Relaxed structures: I41/amd Sn(110) on Cmmm BiTi8O7(010)

7 cells of Sn(110) on 4 of BiTi8O7(010), with [1-10] along [101]; the film is strained by +1.8% and +0.3% in the plane and −0.6% along its normal. The learned potential PET-MAD placed the film on the substrate, for up to three pairs of terminations. DFT then relaxed up to 6 Å on each side of the interface, with the rest of the substrate held and the rest of the film rigid, and the same atoms of each slab alone.

The interface (Bi8O56Sn42Ti64), relaxed in r2SCAN+rVV10:
170
Lattice="3.0122 7.7975 0 -9.0365 7.7975 0 0 0 40.96" pbc="T T F"
O -1.504 2.413 6.718
O -4.515 5.392 6.718
O -1.502 5.392 6.718
O 1.51 5.392 6.718
O -7.529 10.211 6.718
O -4.517 10.211 6.718
O -1.505 10.211 6.718
O -4.515 13.189 6.718
Ti 0.003 1.487 7.531
Ti -6.02 6.32 7.531
Ti -3.008 6.32 7.531
Ti 0.004 6.32 7.531
Ti -6.021 9.285 7.531
Ti -3.009 9.285 7.531
Ti 0.003 9.285 7.531
Ti -6.02 14.117 7.531
O -7.528 7.803 7.626
O -4.516 7.803 7.626
O -1.504 7.803 7.626
O 1.508 7.803 7.626
Ti -4.516 3.904 7.931
Ti -1.504 3.904 7.931
Ti 1.509 3.904 7.931
Ti -4.516 11.701 7.931
Ti -7.53 7.802 9.614
Ti -4.518 7.802 9.614
Ti -1.505 7.802 9.614
Ti 1.507 7.802 9.614
O -4.516 3.905 9.963
O -1.504 3.905 9.963
O 1.509 3.905 9.963
O -4.516 11.703 9.963
Ti 0.004 2.479 10.076
Ti -6.019 5.33 10.076
Ti -3.007 5.33 10.076
Ti 0.005 5.33 10.076
Ti -6.02 10.277 10.076
Ti -3.008 10.277 10.076
Ti 0.004 10.277 10.076
Ti -6.019 13.127 10.076
O -1.502 1.419 10.978
O -4.514 6.388 10.979
O -1.501 6.388 10.979
O 1.511 6.388 10.979
O -7.527 9.216 10.978
O -4.514 9.216 10.978
O -1.502 9.216 10.978
O -4.514 14.185 10.979
O 0 0 12.984
Ti -1.506 1.369 12.984
Bi -3.012 3.899 12.984
Bi 0 3.899 12.984
Ti -4.518 6.428 12.984
Ti -1.506 6.428 12.984
Ti 1.506 6.428 12.984
O -6.024 7.798 12.984
O -3.012 7.798 12.984
O 0 7.798 12.984
Ti -7.53 9.167 12.984
Ti -4.518 9.167 12.984
Ti -1.506 9.167 12.984
Bi -6.024 11.696 12.984
Bi -3.012 11.696 12.984
Ti -4.518 14.226 12.984
O -1.506 1.374 14.993
O -4.518 6.423 14.993
O -1.506 6.423 14.993
O 1.506 6.423 14.993
O -7.53 9.172 14.993
O -4.518 9.172 14.993
O -1.506 9.172 14.993
O -4.518 14.221 14.993
Ti 0 2.465 15.851
Ti -6.024 5.332 15.851
Ti -3.012 5.332 15.851
Ti 0 5.332 15.851
Ti -6.024 10.263 15.851
Ti -3.012 10.263 15.851
Ti 0 10.263 15.851
Ti -6.024 13.13 15.851
O -4.518 3.899 15.951
O -1.506 3.899 15.951
O 1.506 3.899 15.951
O -4.518 11.696 15.951
Ti -7.53 7.798 16.412
Ti -4.518 7.798 16.412
Ti -1.506 7.798 16.412
Ti 1.506 7.798 16.412
Ti -7.526 11.685 17.948
Ti -4.521 11.689 17.938
Ti -1.514 3.887 17.956
Ti -1.502 11.69 17.95
O -7.506 7.797 18.391
O -4.532 7.802 18.408
O -1.491 7.799 18.399
O 1.477 7.795 18.388
Ti -0.003 1.427 18.486
Ti -6.015 6.372 18.49
Ti -3.011 6.377 18.5
Ti -0.013 6.354 18.503
Ti -6.014 9.237 18.516
Ti -3.004 9.226 18.507
Ti -0.006 9.235 18.52
Ti -6.038 14.159 18.466
O -4.515 5.294 19.337
O -1.509 5.276 19.345
O 1.476 5.282 19.338
O -7.531 10.287 19.331
O -4.496 10.312 19.348
O -4.5 13.105 19.301
O -1.516 2.494 19.362
O -1.512 10.318 19.373
O -6.022 11.743 21.076
Bi -6.033 15.539 21.121
O 0.006 3.838 21.204
O -3.015 3.905 21.282
Ti -4.51 5.236 21.344
Bi -3.017 7.822 21.301
O -3.037 11.779 21.291
Ti -4.557 13.043 21.286
Ti -1.512 2.563 21.432
Ti -1.496 5.216 21.389
Ti 1.464 5.174 21.377
Ti -7.506 10.32 21.381
Ti -4.551 10.376 21.383
Ti -1.515 10.381 21.437
Bi -0.004 7.751 21.477
Bi -6.015 7.774 21.771
Sn -6.312 11.172 23.845
Sn 0.171 1.434 23.921
Sn -3.43 5.816 24.009
Sn 0.036 9.749 24.033
Sn -3.069 10.446 24.036
Sn -5.053 13.973 24.049
Sn -0.428 5.075 24.073
Sn -3.369 8.183 25.847
Sn -0.356 7.408 25.89
Sn -3.158 12.734 26.029
Sn -6.1 9.477 26.227
Sn -0.305 3.026 26.326
Sn -3.232 3.909 26.291
Sn 2.46 6.451 26.467
Sn -4.695 11.207 28.123
Sn -1.629 5.661 28.199
Sn -4.748 6.689 28.154
Sn -7.691 7.869 28.179
Sn 1.141 8.942 28.192
Sn -1.876 9.978 28.17
Sn 1.328 4.486 28.259
Sn -1.749 3.382 30.239
Sn -4.761 4.496 30.239
Sn 1.264 6.723 30.239
Sn -1.749 7.837 30.239
Sn -4.761 8.951 30.239
Sn -7.773 10.065 30.239
Sn -4.761 13.407 30.239
Sn -0.247 0.594 32.336
Sn -0.247 5.05 32.336
Sn -3.259 6.164 32.336
Sn -6.271 7.278 32.336
Sn -0.247 9.506 32.336
Sn -3.259 10.62 32.336
Sn -6.271 11.734 32.336
Sn -0.215 2.823 34.307
Sn -3.227 3.937 34.307
Sn -0.215 7.279 34.307
Sn -3.227 8.393 34.307
Sn -6.239 9.507 34.307
Sn -3.227 12.848 34.307
Sn -6.239 13.962 34.307

The strained slab of I41/amd Sn(110) alone (Sn42), relaxed in r2SCAN+rVV10:
42
Lattice="3.0122 7.7975 0 -9.0365 7.7975 0 0 0 24" pbc="T T F"
Sn -1.078 4.88 6.874
Sn -4.092 5.994 6.875
Sn -7.103 7.108 6.874
Sn 1.933 8.222 6.875
Sn -1.079 9.336 6.874
Sn -4.091 10.45 6.875
Sn -7.103 11.564 6.874
Sn -0.268 2.584 8.766
Sn -3.28 3.698 8.765
Sn -0.269 7.04 8.765
Sn -3.28 8.153 8.765
Sn -6.293 9.267 8.766
Sn -3.281 12.61 8.766
Sn -6.293 13.723 8.765
Sn 0.758 4.442 11.01
Sn -2.255 5.556 11.01
Sn -5.267 6.67 11.009
Sn -8.279 7.783 11.01
Sn 0.757 8.897 11.009
Sn -2.254 10.011 11.009
Sn -5.267 11.125 11.01
Sn -1.776 3.331 13.006
Sn -4.788 4.445 13.006
Sn 1.237 6.673 13.006
Sn -1.776 7.786 13.006
Sn -4.788 8.9 13.006
Sn -7.8 10.014 13.006
Sn -4.788 13.356 13.006
Sn -0.274 0.543 15.102
Sn -0.274 4.999 15.102
Sn -3.286 6.113 15.102
Sn -6.298 7.227 15.102
Sn -0.274 9.455 15.102
Sn -3.286 10.569 15.102
Sn -6.298 11.683 15.102
Sn -0.241 2.772 17.074
Sn -3.254 3.886 17.074
Sn -0.241 7.228 17.074
Sn -3.254 8.341 17.074
Sn -6.266 9.456 17.074
Sn -3.254 12.797 17.074
Sn -6.266 13.911 17.074

The interface (Bi8O56Sn42Ti64), relaxed in r2SCAN+rVV10:
170
Lattice="3.0122 7.7975 0 -9.0365 7.7975 0 0 0 40.96" pbc="T T F"
Bi -6.021 7.787 6.782
Bi -3.009 7.787 6.782
Bi 0.003 7.787 6.782
Bi -6.021 15.584 6.782
O -3.015 3.889 6.953
O -0.003 3.889 6.953
O -6.027 11.686 6.953
O -3.015 11.686 6.953
Ti -1.507 2.537 7.223
Ti -4.523 5.237 7.228
Ti -1.51 5.237 7.228
Ti 1.502 5.237 7.228
Ti -7.531 10.335 7.223
Ti -4.519 10.335 7.223
Ti -1.507 10.335 7.223
Ti -4.523 13.034 7.228
O -1.505 2.519 9.116
O -4.519 5.274 9.119
O -1.507 5.274 9.119
O 1.505 5.274 9.119
O -7.529 10.316 9.116
O -4.517 10.316 9.116
O -1.505 10.316 9.116
O -4.519 13.072 9.119
Ti -0.001 1.415 9.97
Ti -6.025 6.378 9.973
Ti -3.013 6.378 9.973
Ti 0 6.378 9.973
O -7.533 7.796 10.05
O -4.52 7.796 10.05
O -1.508 7.796 10.05
O 1.504 7.796 10.05
Ti -6.026 9.212 9.97
Ti -3.013 9.212 9.97
Ti -0.001 9.212 9.97
Ti -6.025 14.175 9.973
Ti -1.507 3.896 10.535
Ti 1.506 3.896 10.535
Ti -4.519 11.694 10.535
Ti -1.507 11.694 10.535
Ti -7.53 7.798 12.049
Ti -4.518 7.798 12.049
Ti -1.506 7.798 12.049
Ti 1.506 7.798 12.049
O -4.518 3.899 12.51
O -1.506 3.899 12.51
O 1.506 3.899 12.51
O -4.518 11.696 12.51
Ti 0 2.465 12.61
Ti -6.024 5.332 12.61
Ti -3.012 5.332 12.61
Ti 0 5.332 12.61
Ti -6.024 10.263 12.61
Ti -3.012 10.263 12.61
Ti 0 10.263 12.61
Ti -6.024 13.13 12.61
O -1.506 1.374 13.468
O -4.518 6.423 13.468
O -1.506 6.423 13.468
O 1.506 6.423 13.468
O -7.53 9.172 13.468
O -4.518 9.172 13.468
O -1.506 9.172 13.468
O -4.518 14.221 13.468
O 0 0 15.478
Ti -1.506 1.369 15.478
Bi -3.012 3.899 15.478
Bi 0 3.899 15.478
Ti -4.518 6.428 15.478
Ti -1.506 6.428 15.478
Ti 1.506 6.428 15.478
O -6.024 7.798 15.478
O -3.012 7.798 15.478
O 0 7.798 15.478
Ti -7.53 9.167 15.478
Ti -4.518 9.167 15.478
Ti -1.506 9.167 15.478
Bi -6.024 11.696 15.478
Bi -3.012 11.696 15.478
Ti -4.518 14.226 15.478
O -1.499 1.378 17.472
O -4.513 6.424 17.471
O -1.508 6.423 17.473
O 1.506 6.418 17.469
O -7.529 9.178 17.469
O -4.513 9.18 17.467
O -1.499 9.182 17.47
O -4.515 14.218 17.467
Ti 0.002 2.463 18.354
Ti -6.021 5.338 18.354
Ti -3.009 5.34 18.356
Ti 0.004 5.334 18.355
Ti -6.019 10.266 18.352
Ti -3.008 10.268 18.354
Ti 0.004 10.264 18.356
Ti -6.019 13.128 18.351
O -4.512 3.906 18.466
O -1.504 3.902 18.459
O -7.529 11.695 18.46
O -4.512 11.7 18.468
Ti -7.527 7.796 18.885
Ti -4.514 7.809 18.888
Ti -1.493 7.806 18.888
Ti 1.506 7.793 18.887
Ti -1.502 3.898 20.459
Ti -7.524 11.702 20.463
Ti -4.512 11.697 20.479
Ti -1.501 11.688 20.467
O -7.543 7.801 20.862
O -4.498 7.799 20.866
O -1.501 7.798 20.865
O 1.525 7.798 20.865
Ti -0.005 1.458 20.963
Ti 0.013 6.343 21.015
Ti -6.036 6.359 20.979
Ti -2.993 6.359 20.96
Ti -6.009 9.257 21.004
Ti -3 9.27 21.015
Ti 0.007 9.257 21.013
Ti -6.021 14.123 21.018
O -4.521 10.286 21.746
O -4.486 13.112 21.744
O -1.488 2.486 21.763
O -4.496 5.322 21.797
O -1.518 5.311 21.771
O 1.493 5.296 21.762
O -7.562 10.281 21.776
O -1.475 10.297 21.764
Sn -6.024 7.961 23.837
Sn 0.084 7.716 23.965
Sn -2.986 8.345 23.973
Sn -5.905 14.895 23.977
Sn -4.609 5.334 24.116
Sn -1.657 4.196 24.199
Sn -7.635 10.72 24.308
Sn -5.582 12.451 25.642
Sn -2.981 10.836 25.665
Sn 0.33 5.572 26.041
Sn -0.012 9.927 25.951
Sn -0.159 1.151 26.196
Sn -2.623 6.564 26.277
Sn -5.95 7.911 26.714
Sn -7.263 10.485 28.044
Sn -1.343 3.783 28.146
Sn -4.466 4.905 28.054
Sn 1.716 7.126 28.248
Sn -1.135 8.3 28.216
Sn -3.995 9.475 28.185
Sn -4.491 13.711 28.156
Sn -1.346 1.577 30.21
Sn 1.666 4.919 30.21
Sn -1.346 6.032 30.21
Sn -4.358 7.146 30.21
Sn -7.37 8.26 30.21
Sn -1.346 10.488 30.21
Sn -4.358 11.602 30.21
Sn 0.155 3.245 32.307
Sn -2.857 4.359 32.307
Sn -5.869 5.473 32.307
Sn 0.155 7.701 32.307
Sn -2.857 8.815 32.307
Sn -5.869 9.929 32.307
Sn -5.869 14.384 32.307
Sn 0.188 1.018 34.279
Sn 0.188 5.474 34.279
Sn -2.824 6.588 34.279
Sn -5.836 7.702 34.279
Sn 0.188 9.93 34.279
Sn -2.824 11.043 34.279
Sn -5.836 12.157 34.279
